Relaxed structures from a DFT study of gaseous PhSH; name: benzenethiol

They can include metastable forms and fragments. An ion may have rearranged or come apart. Learned potentials proposed many of the starting structures.

The neutral form of the molecule with SMILES Sc1ccccc1 (6 C, 6 H and 1 S atoms, singlet), relaxed in ωB97X-D3(BJ):
13
pbc="F F F"
S 2.825 0.261 -0.356
C 1.081 0.077 -0.145
C 0.276 1.07 0.427
C -1.096 0.862 0.567
C -1.679 -0.333 0.142
C -0.875 -1.323 -0.428
C 0.497 -1.122 -0.573
H 2.917 1.51 0.121
H 0.722 2.009 0.766
H -1.714 1.645 1.015
H -2.755 -0.493 0.255
H -1.32 -2.263 -0.768
H 1.121 -1.9 -1.023

The cation of the molecule with SMILES Sc1ccccc1 (6 C, 6 H and 1 S atoms, charge +1, doublet), relaxed in ωB97X-D3(BJ):
13
pbc="F F F"
S 2.73 -0.486 -0.268
C 1.073 -0.201 -0.115
C 0.527 0.773 0.781
C -0.837 0.939 0.842
C -1.683 0.153 0.025
C -1.154 -0.809 -0.863
C 0.208 -0.993 -0.94
H 3.166 0.417 0.634
H 1.192 1.373 1.408
H -1.27 1.678 1.521
H -2.766 0.294 0.082
H -1.826 -1.406 -1.485
H 0.639 -1.733 -1.621

The neutral form of the molecule with SMILES [S]c1ccccc1 (6 C, 5 H and 1 S atoms, doublet), relaxed in ωB97X-D3(BJ):
12
pbc="F F F"
S 2.764 -0.239 1.295
C 1.221 -0.106 0.572
C 0.701 1.156 0.213
C -0.547 1.26 -0.372
C -1.303 0.113 -0.61
C -0.806 -1.143 -0.262
C 0.441 -1.255 0.323
H 1.303 2.036 0.406
H -0.938 2.233 -0.646
H -2.282 0.197 -1.068
H -1.399 -2.031 -0.45
H 0.844 -2.222 0.6

The cation of the molecule with SMILES [S]c1ccccc1 (6 C, 5 H and 1 S atoms, charge +1, singlet), relaxed in ωB97X-D3(BJ):
12
pbc="F F F"
S 2.7 -0.23 1.26
C 1.227 -0.105 0.572
C 0.7 1.194 0.206
C -0.534 1.284 -0.368
C -1.274 0.109 -0.595
C -0.797 -1.171 -0.253
C 0.433 -1.291 0.323
H 1.309 2.069 0.402
H -0.947 2.245 -0.651
H -2.255 0.192 -1.053
H -1.407 -2.044 -0.449
H 0.845 -2.253 0.606

The anion of the molecule with SMILES [S]c1ccccc1 (6 C, 5 H and 1 S atoms, charge -1, singlet), relaxed in ωB97X-D3(BJ):
12
pbc="F F F"
S 2.853 -1.123 0.565
C 1.267 -0.499 0.251
C 0.953 0.87 0.403
C -0.317 1.369 0.153
C -1.348 0.531 -0.267
C -1.066 -0.825 -0.426
C 0.203 -1.325 -0.174
H 1.746 1.536 0.728
H -0.506 2.432 0.286
H -2.342 0.922 -0.464
H -1.85 -1.505 -0.752
H 0.407 -2.384 -0.302
